Relaxed crystal structures

Sr7ZrSi6O21 (R-3), relaxed in r2SCAN:
{"group": "R-3", "cell": {"a": 13.467, "c": 9.712}, "sites": [["Sr", "3a", 0, 0, 0], ["Sr", "18f", 0.0284, 0.4522, 0.3222], ["Zr", "3b", 0, 0, 0.5], ["Si", "18f", 0.0553, 0.2198, 0.2612], ["O", "9e", 0.5, 0, 0], ["O", "18f", 0.0077, 0.8743, 0.6164], ["O", "18f", 0.0355, 0.7412, 0.7845], ["O", "18f", 0.073, 0.8909, 0.1394]]}

BaSrSiS4 (P21/m), relaxed in r2SCAN:
{"group": "P2_1/m", "cell": {"a": 6.638, "b": 6.737, "c": 8.606, "beta": 108.59}, "sites": [["Ba", "2e", 0.2158, 0.25, 0.4247], ["Sr", "2e", 0.281, 0.25, 0.9532], ["Si", "2e", 0.7128, 0.25, 0.8017], ["S", "2e", 0.8837, 0.25, 0.0554], ["S", "2e", 0.9085, 0.25, 0.6474], ["S", "4f", 0.4947, 0.502, 0.2533]]}

BaSrSiS4 (Pnma), relaxed in r2SCAN:
{"group": "Pnma", "cell": {"a": 8.741, "b": 6.759, "c": 11.863}, "sites": [["Ba", "4c", 0.6309, 0.25, 0.4109], ["Sr", "4c", 0.9875, 0.25, 0.6699], ["Si", "4c", 0.2262, 0.25, 0.4215], ["S", "4c", 0.9859, 0.25, 0.4139], ["S", "4c", 0.3141, 0.25, 0.5881], ["S", "8d", 0.3107, -0.0071, 0.3433]]}

BaSrSiS4 (P21/c), relaxed in r2SCAN:
{"group": "P2_1/n", "cell": {"a": 6.811, "b": 8.743, "c": 11.849, "beta": 92.48}, "sites": [["Ba", "4e", 0.2579, 0.3677, 0.5874], ["Sr", "4e", 0.2756, 0.0107, 0.328], ["Si", "4e", 0.2491, 0.7748, 0.579], ["S", "4e", 0.2738, 0.0142, 0.5847], ["S", "4e", 0.2214, 0.6857, 0.4124], ["S", "4e", 0.5091, 0.6765, 0.6506], ["S", "4e", -0.0013, 0.7084, 0.6648]]}

SrAl2SiO3N2 (P212121), relaxed in r2SCAN:
{"group": "P2_12_12_1", "cell": {"a": 4.987, "b": 7.748, "c": 11.829}, "sites": [["Sr", "4a", -0.0204, 0.0331, 0.1576], ["Al", "4a", -0.0452, 0.1777, 0.8363], ["Al", "4a", -0.0144, 0.4625, 0.0494], ["Si", "4a", 0.0375, 0.2961, 0.575], ["O", "4a", 0.0187, 0.3603, 0.9177], ["O", "4a", 0.0899, 0.2162, 0.6996], ["N", "4a", 0.1046, 0.3602, 0.1729], ["O", "4a", 0.1208, 0.991, 0.9158], ["N", "4a", 0.1595, 0.6712, 1.0101]]}
